Relaxed structures from a DFT study of the Σ33 (225)[1-10] symmetric tilt grain boundary in fcc Cu

They can include metastable forms and reference structures, such as a clean host or a free molecule. Learned potentials proposed many of the starting structures, and made any amorphous part.

One form of the boundary (Cu128), relaxed in r2SCAN:
128
Lattice="2.5284 0 0 0 14.5244 0 0 0 40.0325" pbc="T T T"
Cu 1.896 10.831 0.261
Cu 0.632 0.453 0.39
Cu 1.896 4.582 0.56
Cu 0.632 8.856 1.214
Cu 1.896 13.03 1.428
Cu 0.632 2.642 1.567
Cu 1.896 6.84 2.045
Cu 0.632 11.069 2.437
Cu 1.896 0.694 2.603
Cu 0.632 4.83 2.802
Cu 1.896 9.081 3.343
Cu 0.632 13.262 3.623
Cu 1.896 2.876 3.784
Cu 0.632 7.061 4.15
Cu 1.896 11.3 4.628
Cu 0.632 0.923 4.817
Cu 1.896 5.067 5.013
Cu 0.632 9.306 5.47
Cu 1.896 13.491 5.82
Cu 0.632 3.105 5.983
Cu 1.896 7.282 6.259
Cu 0.632 11.535 6.843
Cu 1.896 1.149 7.043
Cu 0.632 5.296 7.218
Cu 1.896 9.529 7.586
Cu 0.632 13.721 8.012
Cu 1.896 3.337 8.161
Cu 0.632 7.498 8.361
Cu 1.896 11.774 9.124
Cu 0.632 1.374 9.302
Cu 1.896 5.52 9.445
Cu 0.632 9.644 9.686
Cu 0.632 13.616 10.44
Cu 1.896 3.215 10.565
Cu 0.632 7.367 10.721
Cu 1.896 0.943 11.545
Cu 0.632 11.397 11.458
Cu 0.632 5.08 11.637
Cu 1.896 9.268 11.783
Cu 0.632 2.791 12.713
Cu 1.896 13.222 12.654
Cu 1.896 6.949 12.798
Cu 1.896 10.988 13.723
Cu 0.632 0.541 13.774
Cu 1.896 4.663 13.795
Cu 0.632 8.86 13.853
Cu 1.896 2.401 14.885
Cu 0.632 6.545 14.884
Cu 0.632 12.821 14.885
Cu 1.896 8.467 15.891
Cu 1.896 0.161 15.987
Cu 0.632 4.285 15.95
Cu 0.632 10.58 15.994
Cu 1.896 6.192 16.988
Cu 0.632 2.05 17.067
Cu 1.896 12.447 17.118
Cu 0.632 8.146 17.924
Cu 1.896 3.963 18.111
Cu 0.632 14.351 18.195
Cu 1.896 10.227 18.293
Cu 0.632 5.907 19.106
Cu 1.896 1.749 19.253
Cu 0.632 12.138 19.353
Cu 1.896 7.903 19.978
Cu 0.632 3.694 20.278
Cu 1.896 14.071 20.406
Cu 0.632 9.943 20.577
Cu 1.896 5.668 21.23
Cu 0.632 1.494 21.444
Cu 1.896 11.882 21.584
Cu 0.632 7.684 22.061
Cu 1.896 3.455 22.453
Cu 0.632 13.831 22.619
Cu 1.896 9.695 22.818
Cu 0.632 5.444 23.359
Cu 1.896 1.262 23.639
Cu 0.632 11.649 23.801
Cu 1.896 7.464 24.167
Cu 0.632 3.224 24.644
Cu 1.896 13.601 24.833
Cu 0.632 9.457 25.03
Cu 1.896 5.218 25.486
Cu 0.632 1.033 25.836
Cu 1.896 11.42 25.999
Cu 0.632 7.242 26.275
Cu 1.896 2.989 26.859
Cu 0.632 13.376 27.06
Cu 1.896 9.228 27.234
Cu 0.632 4.996 27.602
Cu 1.896 0.804 28.028
Cu 0.632 11.188 28.177
Cu 1.896 7.026 28.378
Cu 0.632 2.75 29.14
Cu 1.896 13.15 29.318
Cu 0.632 9.004 29.462
Cu 1.896 4.88 29.702
Cu 1.896 0.908 30.456
Cu 0.632 11.309 30.581
Cu 1.896 7.157 30.737
Cu 1.896 3.128 31.474
Cu 0.632 13.582 31.561
Cu 1.896 9.444 31.653
Cu 0.632 5.257 31.8
Cu 0.632 1.302 32.67
Cu 1.896 11.733 32.729
Cu 0.632 7.576 32.814
Cu 0.632 3.537 33.739
Cu 0.632 9.862 33.811
Cu 1.896 13.983 33.79
Cu 1.896 5.664 33.869
Cu 1.896 1.703 34.901
Cu 1.896 7.98 34.9
Cu 0.632 12.123 34.901
Cu 0.632 6.057 35.907
Cu 1.896 3.944 36.01
Cu 1.896 10.239 35.966
Cu 0.632 14.364 36.003
Cu 0.632 8.333 37.004
Cu 0.632 2.077 37.134
Cu 1.896 12.474 37.083
Cu 1.896 6.378 37.94
Cu 0.632 10.561 38.127
Cu 1.896 0.173 38.212
Cu 0.632 4.297 38.31
Cu 1.896 8.617 39.122
Cu 0.632 12.775 39.27
Cu 1.896 2.387 39.369
Cu 0.632 6.622 39.994

One form of the boundary (Cu128), relaxed in r2SCAN:
128
Lattice="2.5284 0 0 0 14.5244 0 0 0 40.0947" pbc="T T T"
Cu 1.896 1.59 0.106
Cu 0.632 5.781 0.364
Cu 1.896 10.039 0.951
Cu 0.632 14.162 1.128
Cu 1.896 3.794 1.297
Cu 0.632 8.016 1.624
Cu 1.896 12.223 2.177
Cu 0.632 1.837 2.295
Cu 1.896 6.011 2.484
Cu 0.632 10.308 3.235
Cu 1.896 14.427 3.338
Cu 0.632 4.052 3.457
Cu 1.896 8.244 3.69
Cu 0.632 12.513 4.417
Cu 1.896 2.125 4.476
Cu 0.632 6.278 4.6
Cu 0.632 0.222 5.54
Cu 1.896 4.362 5.613
Cu 1.896 10.645 5.56
Cu 0.632 8.543 5.729
Cu 0.632 2.468 6.649
Cu 1.896 6.62 6.703
Cu 1.896 12.87 6.654
Cu 1.896 0.593 7.737
Cu 0.632 4.737 7.762
Cu 1.896 8.934 7.766
Cu 0.632 11.058 7.888
Cu 1.896 2.86 8.807
Cu 0.632 7.018 8.79
Cu 0.632 13.279 8.883
Cu 0.632 9.39 9.83
Cu 0.632 1.008 9.917
Cu 1.896 5.108 9.926
Cu 1.896 11.578 10.3
Cu 1.896 7.385 10.858
Cu 0.632 3.208 10.982
Cu 0.632 13.622 11.354
Cu 1.896 9.576 11.932
Cu 0.632 5.478 12.119
Cu 1.896 1.262 12.192
Cu 0.632 11.578 12.641
Cu 1.896 7.412 13.23
Cu 0.632 3.236 13.377
Cu 1.896 13.602 13.547
Cu 0.632 9.413 14.051
Cu 1.896 5.193 14.34
Cu 0.632 1.046 14.491
Cu 1.896 11.422 14.836
Cu 0.632 7.171 15.337
Cu 1.896 2.999 15.56
Cu 0.632 13.396 15.756
Cu 1.896 9.187 16.165
Cu 0.632 4.959 16.548
Cu 1.896 0.824 16.736
Cu 0.632 11.191 17.01
Cu 1.896 6.945 17.456
Cu 0.632 2.774 17.769
Cu 1.896 13.165 17.958
Cu 0.632 8.964 18.287
Cu 1.896 4.727 18.76
Cu 0.632 0.597 18.959
Cu 1.896 10.963 19.18
Cu 0.632 6.726 19.574
Cu 1.896 2.545 19.99
Cu 0.632 12.934 20.153
Cu 1.896 8.743 20.411
Cu 0.632 4.486 20.999
Cu 1.896 0.362 21.175
Cu 0.632 10.73 21.345
Cu 1.896 6.508 21.671
Cu 0.632 2.301 22.224
Cu 1.896 12.687 22.342
Cu 0.632 8.514 22.531
Cu 1.896 4.216 23.282
Cu 0.632 0.098 23.386
Cu 1.896 10.472 23.504
Cu 0.632 6.28 23.737
Cu 1.896 2.011 24.465
Cu 0.632 12.399 24.524
Cu 1.896 8.247 24.647
Cu 0.632 3.879 25.607
Cu 1.896 14.302 25.587
Cu 0.632 10.163 25.66
Cu 1.896 5.981 25.776
Cu 0.632 1.654 26.701
Cu 1.896 12.057 26.697
Cu 0.632 7.904 26.751
Cu 0.632 5.59 27.813
Cu 1.896 9.787 27.809
Cu 0.632 13.931 27.784
Cu 1.896 3.467 27.936
Cu 1.896 7.507 28.838
Cu 1.896 1.246 28.93
Cu 0.632 11.665 28.855
Cu 1.896 5.134 29.877
Cu 0.632 9.416 29.973
Cu 1.896 13.517 29.965
Cu 0.632 2.947 30.347
Cu 0.632 7.14 30.905
Cu 1.896 11.316 31.029
Cu 1.896 0.902 31.402
Cu 0.632 4.948 31.979
Cu 1.896 9.046 32.167
Cu 0.632 13.263 32.239
Cu 1.896 2.946 32.689
Cu 0.632 7.112 33.277
Cu 1.896 11.289 33.424
Cu 0.632 0.922 33.595
Cu 1.896 5.111 34.098
Cu 0.632 9.331 34.387
Cu 1.896 13.479 34.538
Cu 0.632 3.102 34.884
Cu 1.896 7.354 35.384
Cu 0.632 11.526 35.608
Cu 1.896 1.128 35.804
Cu 0.632 5.337 36.213
Cu 1.896 9.566 36.595
Cu 0.632 13.7 36.783
Cu 1.896 3.333 37.057
Cu 0.632 7.579 37.503
Cu 1.896 11.75 37.816
Cu 0.632 1.36 38.005
Cu 1.896 5.56 38.335
Cu 0.632 9.798 38.808
Cu 1.896 13.927 39.006
Cu 0.632 3.562 39.228
Cu 1.896 7.799 39.621
Cu 0.632 11.979 40.038

One form of the boundary (Cu128), relaxed in r2SCAN:
128
Lattice="2.5284 0 0 0 14.5244 0 0 0 40.0775" pbc="T T T"
Cu 1.896 12.85 0.184
Cu 0.632 2.459 0.311
Cu 1.896 6.672 0.834
Cu 0.632 10.896 1.188
Cu 1.896 0.516 1.358
Cu 0.632 4.649 1.532
Cu 1.896 8.912 2.115
Cu 0.632 13.092 2.385
Cu 1.896 2.696 2.528
Cu 0.632 6.894 2.933
Cu 1.896 11.131 3.369
Cu 0.632 0.747 3.582
Cu 1.896 4.888 3.736
Cu 0.632 9.14 4.247
Cu 1.896 13.327 4.594
Cu 0.632 2.922 4.729
Cu 1.896 7.121 5.042
Cu 0.632 11.365 5.56
Cu 1.896 0.976 5.828
Cu 0.632 5.124 5.912
Cu 1.896 9.363 6.376
Cu 0.632 13.555 6.809
Cu 1.896 3.162 6.908
Cu 0.632 7.342 7.151
Cu 1.896 11.541 7.77
Cu 0.632 1.272 8.133
Cu 1.896 5.348 8.07
Cu 0.632 9.518 8.512
Cu 1.896 13.674 8.986
Cu 1.896 3.288 9.336
Cu 1.896 7.458 9.274
Cu 0.632 11.677 10.065
Cu 0.632 5.361 10.304
Cu 1.896 1.114 10.402
Cu 1.896 9.547 10.622
Cu 0.632 3.028 11.486
Cu 1.896 13.413 11.456
Cu 1.896 7.201 11.61
Cu 1.896 4.908 12.524
Cu 1.896 11.216 12.476
Cu 0.632 0.752 12.578
Cu 0.632 9.092 12.684
Cu 1.896 2.631 13.651
Cu 0.632 6.767 13.686
Cu 0.632 13.037 13.678
Cu 0.632 4.505 14.706
Cu 1.896 8.682 14.723
Cu 1.896 0.381 14.776
Cu 0.632 10.801 14.756
Cu 0.632 2.265 15.837
Cu 1.896 6.395 15.784
Cu 1.896 12.66 15.898
Cu 0.632 8.336 16.752
Cu 1.896 4.165 16.881
Cu 0.632 0.032 16.976
Cu 1.896 10.43 17.045
Cu 0.632 6.092 17.901
Cu 1.896 1.946 18.028
Cu 0.632 12.332 18.123
Cu 1.896 8.076 18.798
Cu 0.632 3.878 19.053
Cu 1.896 14.261 19.182
Cu 0.632 10.13 19.328
Cu 1.896 5.842 20.025
Cu 0.632 1.674 20.222
Cu 1.896 12.066 20.349
Cu 0.632 7.853 20.872
Cu 1.896 3.629 21.227
Cu 0.632 14.009 21.397
Cu 1.896 9.876 21.571
Cu 0.632 5.612 22.154
Cu 1.896 1.432 22.424
Cu 0.632 11.829 22.567
Cu 1.896 7.631 22.971
Cu 0.632 3.393 23.407
Cu 1.896 13.777 23.621
Cu 0.632 9.636 23.775
Cu 1.896 5.384 24.285
Cu 0.632 1.198 24.633
Cu 1.896 11.602 24.768
Cu 0.632 7.403 25.081
Cu 1.896 3.159 25.599
Cu 0.632 13.548 25.867
Cu 1.896 9.401 25.951
Cu 0.632 5.161 26.414
Cu 1.896 0.97 26.847
Cu 0.632 11.362 26.946
Cu 1.896 7.182 27.19
Cu 0.632 2.984 27.809
Cu 0.632 9.177 28.109
Cu 1.896 13.253 28.172
Cu 1.896 5.006 28.55
Cu 0.632 0.85 29.024
Cu 0.632 7.066 29.312
Cu 0.632 11.236 29.374
Cu 1.896 2.847 30.104
Cu 1.896 9.164 30.343
Cu 0.632 13.41 30.441
Cu 0.632 4.978 30.661
Cu 0.632 1.112 31.495
Cu 1.896 11.496 31.525
Cu 0.632 7.323 31.649
Cu 0.632 3.308 32.515
Cu 0.632 9.616 32.563
Cu 1.896 13.773 32.616
Cu 1.896 5.433 32.723
Cu 1.896 1.488 33.716
Cu 1.896 7.757 33.725
Cu 0.632 11.894 33.69
Cu 1.896 10.019 34.745
Cu 1.896 3.723 34.795
Cu 0.632 5.842 34.762
Cu 0.632 14.143 34.815
Cu 0.632 8.13 35.823
Cu 0.632 1.864 35.937
Cu 1.896 12.259 35.876
Cu 1.896 6.188 36.791
Cu 0.632 10.36 36.92
Cu 1.896 14.492 37.014
Cu 0.632 4.094 37.083
Cu 1.896 8.432 37.94
Cu 0.632 12.578 38.066
Cu 1.896 2.192 38.162
Cu 0.632 6.448 38.837
Cu 1.896 10.647 39.092
Cu 0.632 0.264 39.22
Cu 1.896 4.394 39.367
Cu 0.632 8.682 40.064

The cleaved cell (Cu128), relaxed in r2SCAN:
128
Lattice="2.5284 0 0 0 14.5244 0 0 0 53.0325" pbc="T T F"
Cu 1.906 8.573 6.615
Cu 0.642 10.536 7.432
Cu 1.906 6.35 7.744
Cu 0.642 2.167 8.106
Cu 1.906 12.485 8.328
Cu 0.642 8.296 8.675
Cu 1.906 4.142 8.884
Cu 0.642 14.467 9.181
Cu 1.906 10.296 9.586
Cu 0.642 6.082 9.875
Cu 1.906 1.917 10.179
Cu 0.642 12.298 10.483
Cu 1.906 8.093 10.827
Cu 0.642 3.914 11.113
Cu 1.906 14.275 11.406
Cu 0.642 10.095 11.746
Cu 1.906 5.901 12.057
Cu 0.642 1.733 12.357
Cu 1.906 12.085 12.657
Cu 0.642 7.894 12.992
Cu 1.906 3.714 13.308
Cu 0.642 14.067 13.597
Cu 1.906 9.886 13.915
Cu 0.642 5.696 14.238
Cu 1.906 1.523 14.544
Cu 0.642 11.876 14.837
Cu 1.906 7.686 15.16
Cu 0.642 3.501 15.5
Cu 1.906 13.858 15.785
Cu 0.642 9.68 16.084
Cu 1.906 5.484 16.419
Cu 0.642 1.312 16.737
Cu 1.906 11.669 17.018
Cu 0.642 7.478 17.324
Cu 1.906 3.288 17.697
Cu 0.642 13.65 17.978
Cu 1.906 9.471 18.254
Cu 0.642 5.271 18.598
Cu 1.906 1.101 18.933
Cu 0.642 11.46 19.196
Cu 1.906 7.27 19.481
Cu 0.642 3.07 19.904
Cu 1.906 13.437 20.175
Cu 0.642 9.264 20.427
Cu 1.906 5.055 20.767
Cu 0.642 0.885 21.128
Cu 1.906 11.251 21.366
Cu 0.642 7.064 21.618
Cu 1.906 2.851 22.129
Cu 0.642 13.223 22.386
Cu 1.906 9.059 22.609
Cu 0.642 4.847 22.919
Cu 1.906 0.668 23.314
Cu 0.642 11.029 23.525
Cu 1.906 6.875 23.741
Cu 0.642 2.629 24.415
Cu 1.906 12.997 24.626
Cu 0.642 8.852 24.831
Cu 1.906 4.766 25.046
Cu 1.906 0.76 25.725
Cu 0.642 11.147 25.919
Cu 1.906 7.025 26.121
Cu 1.906 2.991 26.731
Cu 0.642 13.419 26.846
Cu 1.906 9.293 27.031
Cu 0.642 5.142 27.185
Cu 0.642 1.145 27.909
Cu 1.906 11.567 28.06
Cu 0.642 7.438 28.234
Cu 0.642 3.401 28.947
Cu 1.906 13.821 29.05
Cu 0.642 9.708 29.205
Cu 1.906 5.559 29.328
Cu 1.906 1.552 30.09
Cu 0.642 11.973 30.222
Cu 1.906 7.85 30.365
Cu 1.906 3.824 31.127
Cu 0.642 14.23 31.234
Cu 1.906 10.117 31.371
Cu 0.642 5.977 31.477
Cu 0.642 1.969 32.26
Cu 1.906 12.38 32.391
Cu 0.642 8.258 32.515
Cu 0.642 4.242 33.296
Cu 1.906 0.118 33.406
Cu 0.642 10.525 33.535
Cu 1.906 6.391 33.633
Cu 1.906 2.381 34.427
Cu 0.642 12.79 34.559
Cu 1.906 8.669 34.673
Cu 1.906 4.653 35.458
Cu 0.642 0.529 35.578
Cu 1.906 10.936 35.704
Cu 0.642 6.802 35.791
Cu 0.642 2.789 36.592
Cu 1.906 13.199 36.729
Cu 0.642 9.08 36.837
Cu 0.642 5.062 37.615
Cu 1.906 0.934 37.752
Cu 1.906 7.214 37.948
Cu 0.642 11.347 37.876
Cu 1.906 3.195 38.752
Cu 0.642 13.608 38.904
Cu 1.906 9.494 39.005
Cu 1.906 5.469 39.765
Cu 0.642 1.342 39.929
Cu 0.642 7.622 40.099
Cu 1.906 11.758 40.057
Cu 0.642 3.595 40.902
Cu 1.906 14.014 41.075
Cu 0.642 9.903 41.177
Cu 0.642 5.863 41.906
Cu 1.906 1.746 42.122
Cu 1.906 8.016 42.243
Cu 0.642 12.166 42.251
Cu 1.906 3.999 43.049
Cu 0.642 14.42 43.235
Cu 1.906 10.308 43.346
Cu 1.906 6.222 44.032
Cu 0.642 2.235 44.318
Cu 0.642 8.368 44.357
Cu 1.906 12.58 44.5
Cu 1.906 4.246 45.531
Cu 0.642 10.609 45.498
Cu 0.642 14.462 45.635
Cu 0.642 6.416 46.127
Cu 1.906 1.912 46.375
Cu 1.906 8.602 46.418

The cleaved cell (Cu128), relaxed in r2SCAN:
128
Lattice="2.5284 0 0 0 14.5244 0 0 0 53.0325" pbc="T T F"
Cu 0.632 9.038 6.833
Cu 1.897 4.836 7.129
Cu 0.632 0.653 7.425
Cu 1.897 10.992 7.654
Cu 0.632 6.807 7.908
Cu 1.897 2.622 8.215
Cu 0.632 12.957 8.508
Cu 1.897 8.756 8.901
Cu 0.632 4.583 9.204
Cu 1.897 0.406 9.499
Cu 0.632 10.778 9.809
Cu 1.897 6.582 10.129
Cu 0.632 2.406 10.435
Cu 1.897 12.759 10.725
Cu 0.632 8.577 11.058
Cu 1.897 4.394 11.374
Cu 0.632 0.22 11.672
Cu 1.897 10.568 11.982
Cu 0.632 6.382 12.311
Cu 1.897 2.204 12.623
Cu 0.632 12.553 12.91
Cu 1.897 8.369 13.23
Cu 0.632 4.185 13.554
Cu 1.897 0.011 13.854
Cu 0.632 10.357 14.157
Cu 1.897 6.169 14.489
Cu 0.632 1.991 14.805
Cu 1.897 12.342 15.09
Cu 0.632 8.157 15.403
Cu 1.897 3.972 15.741
Cu 0.632 14.323 16.039
Cu 1.897 10.145 16.334
Cu 0.632 5.955 16.668
Cu 1.897 1.778 16.991
Cu 0.632 12.131 17.271
Cu 1.897 7.943 17.576
Cu 0.632 3.755 17.931
Cu 1.897 14.11 18.227
Cu 0.632 9.933 18.506
Cu 1.897 5.736 18.847
Cu 0.632 1.563 19.179
Cu 1.897 11.919 19.45
Cu 0.632 7.73 19.742
Cu 1.897 3.536 20.13
Cu 0.632 13.898 20.417
Cu 1.897 9.722 20.676
Cu 0.632 5.52 21.02
Cu 1.897 1.346 21.372
Cu 0.632 11.708 21.625
Cu 1.897 7.519 21.895
Cu 0.632 3.313 22.339
Cu 1.897 13.683 22.615
Cu 0.632 9.512 22.848
Cu 1.897 5.3 23.184
Cu 0.632 1.127 23.57
Cu 1.897 11.496 23.797
Cu 0.632 7.31 24.029
Cu 1.897 3.087 24.568
Cu 0.632 13.465 24.827
Cu 1.897 9.302 25.027
Cu 0.632 5.087 25.328
Cu 1.897 0.904 25.76
Cu 0.632 11.272 25.957
Cu 1.897 7.11 26.143
Cu 0.632 2.855 26.861
Cu 1.897 13.243 27.074
Cu 0.632 9.09 27.241
Cu 1.897 4.983 27.449
Cu 1.897 1.003 28.185
Cu 0.632 11.398 28.352
Cu 1.897 7.248 28.511
Cu 1.897 3.222 29.191
Cu 0.632 13.675 29.304
Cu 1.897 9.531 29.426
Cu 0.632 5.353 29.57
Cu 0.632 1.394 30.393
Cu 1.897 11.824 30.488
Cu 0.632 7.663 30.597
Cu 0.632 3.628 31.445
Cu 1.897 14.078 31.527
Cu 0.632 9.951 31.581
Cu 1.897 5.759 31.671
Cu 1.897 1.799 32.617
Cu 1.897 8.071 32.689
Cu 0.632 12.223 32.651
Cu 1.897 4.04 33.692
Cu 0.632 6.162 33.74
Cu 1.897 10.346 33.728
Cu 0.632 14.473 33.734
Cu 0.632 2.194 34.847
Cu 0.632 8.453 34.791
Cu 1.897 12.597 34.825
Cu 1.897 6.526 35.787
Cu 1.897 0.311 35.935
Cu 0.632 10.7 35.881
Cu 0.632 4.425 35.975
Cu 1.897 8.78 36.907
Cu 0.632 12.926 37.005
Cu 1.897 2.539 37.08
Cu 0.632 6.816 37.838
Cu 1.897 10.997 38.044
Cu 0.632 0.619 38.136
Cu 1.897 4.748 38.273
Cu 0.632 9.043 39.034
Cu 1.897 13.204 39.188
Cu 0.632 2.824 39.313
Cu 1.897 7.047 39.912
Cu 0.632 11.247 40.209
Cu 1.897 0.876 40.336
Cu 0.632 5.015 40.541
Cu 1.897 9.272 41.17
Cu 0.632 13.438 41.375
Cu 1.897 3.063 41.532
Cu 0.632 7.262 42.016
Cu 1.897 11.464 42.387
Cu 0.632 1.097 42.536
Cu 1.897 5.247 42.772
Cu 0.632 9.482 43.315
Cu 1.897 13.635 43.553
Cu 0.632 3.271 43.727
Cu 1.897 7.436 44.136
Cu 0.632 11.662 44.602
Cu 1.897 1.328 44.758
Cu 0.632 5.476 45.018
Cu 1.897 9.672 45.455
Cu 0.632 13.913 45.623
Cu 1.897 3.529 45.817
Cu 0.632 7.68 46.199

The cleaved cell (Cu128), relaxed in r2SCAN under constraints:
128
Lattice="2.5284 0 0 0 14.5244 0 0 0 53.0325" pbc="T T F"
Cu 0.632 8.989 6.856
Cu 1.896 4.802 7.142
Cu 0.632 0.621 7.413
Cu 1.896 10.946 7.658
Cu 0.632 6.764 7.936
Cu 1.896 2.587 8.215
Cu 0.632 12.919 8.492
Cu 1.896 8.711 8.925
Cu 0.632 4.545 9.217
Cu 1.896 0.371 9.484
Cu 0.632 10.735 9.81
Cu 1.896 6.537 10.159
Cu 0.632 2.369 10.433
Cu 1.896 12.72 10.703
Cu 0.632 8.529 11.084
Cu 1.896 4.353 11.391
Cu 0.632 0.184 11.652
Cu 1.896 10.523 11.976
Cu 0.632 6.334 12.348
Cu 1.896 2.166 12.621
Cu 0.632 12.514 12.878
Cu 1.896 8.315 13.26
Cu 0.632 4.142 13.579
Cu 1.896 14.501 13.827
Cu 0.632 10.307 14.141
Cu 1.896 6.113 14.54
Cu 0.632 1.955 14.805
Cu 1.896 12.303 15.039
Cu 0.632 8.093 15.44
Cu 1.896 3.926 15.778
Cu 0.632 14.29 16.002
Cu 1.896 10.09 16.296
Cu 0.632 5.89 16.746
Cu 1.896 1.74 16.996
Cu 0.632 12.089 17.191
Cu 1.896 7.869 17.622
Cu 0.632 3.704 17.987
Cu 1.896 14.07 18.177
Cu 0.632 9.878 18.437
Cu 1.896 5.668 18.975
Cu 0.632 1.494 19.189
Cu 1.896 11.882 19.328
Cu 0.632 7.684 19.806
Cu 1.896 3.455 20.197
Cu 0.632 13.831 20.363
Cu 1.896 9.695 20.563
Cu 0.632 5.444 21.104
Cu 1.896 1.262 21.384
Cu 0.632 11.649 21.545
Cu 1.896 7.464 21.911
Cu 0.632 3.224 22.388
Cu 1.896 13.601 22.578
Cu 0.632 9.457 22.774
Cu 1.896 5.218 23.231
Cu 0.632 1.033 23.58
Cu 1.896 11.42 23.744
Cu 0.632 7.242 24.02
Cu 1.896 2.989 24.604
Cu 0.632 13.376 24.804
Cu 1.896 9.228 24.979
Cu 0.632 4.996 25.347
Cu 1.896 0.804 25.773
Cu 0.632 11.188 25.922
Cu 1.896 7.026 26.122
Cu 0.632 2.75 26.885
Cu 1.896 13.15 27.063
Cu 0.632 9.004 27.206
Cu 1.896 4.88 27.447
Cu 1.896 0.908 28.201
Cu 0.632 11.309 28.326
Cu 1.896 7.157 28.482
Cu 1.896 3.128 29.219
Cu 0.632 13.582 29.306
Cu 1.896 9.444 29.398
Cu 0.632 5.257 29.544
Cu 0.632 1.302 30.415
Cu 1.896 11.733 30.474
Cu 0.632 7.576 30.559
Cu 0.632 3.537 31.483
Cu 1.896 13.983 31.534
Cu 1.896 5.664 31.614
Cu 0.632 9.862 31.556
Cu 1.896 1.703 32.646
Cu 1.896 7.98 32.645
Cu 0.632 12.123 32.646
Cu 0.632 6.057 33.651
Cu 1.896 10.239 33.711
Cu 0.632 14.364 33.748
Cu 1.896 3.944 33.755
Cu 0.632 8.333 34.749
Cu 1.896 12.474 34.828
Cu 0.632 2.077 34.879
Cu 1.896 6.378 35.685
Cu 0.632 10.561 35.872
Cu 1.896 0.173 35.956
Cu 0.632 4.297 36.054
Cu 1.896 8.617 36.867
Cu 0.632 12.775 37.014
Cu 1.896 2.387 37.114
Cu 0.632 6.622 37.739
Cu 1.896 10.831 38.039
Cu 0.632 0.453 38.167
Cu 1.896 4.582 38.337
Cu 0.632 8.849 38.993
Cu 1.896 13.025 39.198
Cu 0.632 2.646 39.349
Cu 1.896 6.841 39.843
Cu 0.632 11.053 40.199
Cu 1.896 0.69 40.361
Cu 0.632 4.832 40.583
Cu 1.896 9.065 41.132
Cu 0.632 13.243 41.381
Cu 1.896 2.871 41.562
Cu 0.632 7.055 41.974
Cu 1.896 11.261 42.372
Cu 0.632 0.9 42.557
Cu 1.896 5.052 42.799
Cu 0.632 9.274 43.279
Cu 1.896 13.433 43.556
Cu 0.632 3.072 43.753
Cu 1.896 7.234 44.11
Cu 0.632 11.458 44.584
Cu 1.896 1.126 44.778
Cu 0.632 5.281 45.036
Cu 1.896 9.471 45.421
Cu 0.632 13.703 45.625
Cu 1.896 3.332 45.839
Cu 0.632 7.49 46.177
